Relaxed crystal structures

CsLiCl2 (P4/nmm), relaxed in HSE06:
{"group": "P4/nmm", "origin": 2, "cell": {"a": 4.923, "c": 9.563}, "sites": [["Cs", "2c", 0.25, 0.25, 0.3036], ["Li", "2c", 0.25, 0.25, 0.9188], ["Cl", "2a", 0.75, 0.25, 0], ["Cl", "2c", 0.25, 0.25, 0.6739]]}

CsLiBr2 (P4/nmm), relaxed in HSE06:
{"group": "P4/nmm", "origin": 2, "cell": {"a": 5.201, "c": 10.028}, "sites": [["Cs", "2c", 0.25, 0.25, 0.3013], ["Li", "2c", 0.25, 0.25, 0.9162], ["Br", "2a", 0.75, 0.25, 0], ["Br", "2c", 0.25, 0.25, 0.6678]]}

CsAgBr2 (P4/nmm), relaxed in HSE06:
{"group": "P4/nmm", "origin": 2, "cell": {"a": 5.344, "c": 10.395}, "sites": [["Cs", "2c", 0.25, 0.25, 0.296], ["Ag", "2c", 0.25, 0.25, 0.9025], ["Br", "2a", 0.75, 0.25, 0], ["Br", "2c", 0.25, 0.25, 0.6477]]}

CsLiI2 (P4/nmm), relaxed in HSE06:
{"group": "P4/nmm", "origin": 2, "cell": {"a": 5.64, "c": 10.712}, "sites": [["Cs", "2c", 0.25, 0.25, 0.2974], ["Li", "2c", 0.25, 0.25, 0.9138], ["I", "2a", 0.75, 0.25, 0], ["I", "2c", 0.25, 0.25, 0.6608]]}

CsNaI2 (P4/nmm), relaxed in HSE06:
{"group": "P4/nmm", "origin": 2, "cell": {"a": 5.906, "c": 11.319}, "sites": [["Cs", "2c", 0.25, 0.25, 0.3087], ["Na", "2c", 0.25, 0.25, 0.9108], ["I", "2a", 0.75, 0.25, 0], ["I", "2c", 0.25, 0.25, 0.6455]]}

CsNaIBr (P4/nmm), relaxed in HSE06:
{"group": "P4/nmm", "origin": 2, "cell": {"a": 5.578, "c": 11.166}, "sites": [["Cs", "2c", 0.25, 0.25, 0.3046], ["Na", "2c", 0.25, 0.25, 0.9241], ["Br", "2a", 0.75, 0.25, 0], ["I", "2c", 0.25, 0.25, 0.6509]]}

CsAgI2 (P4/nmm), relaxed in HSE06:
{"group": "P4/nmm", "origin": 2, "cell": {"a": 5.686, "c": 10.947}, "sites": [["Cs", "2c", 0.25, 0.25, 0.2897], ["Ag", "2c", 0.25, 0.25, 0.9026], ["I", "2a", 0.75, 0.25, 0], ["I", "2c", 0.25, 0.25, 0.6475]]}

CsInI2 (P4/nmm), relaxed in HSE06:
{"group": "P4/nmm", "origin": 2, "cell": {"a": 6.597, "c": 10.817}, "sites": [["Cs", "2c", 0.25, 0.25, 0.2948], ["In", "2c", 0.25, 0.25, 0.9304], ["I", "2a", 0.75, 0.25, 0], ["I", "2c", 0.25, 0.25, 0.6421]]}
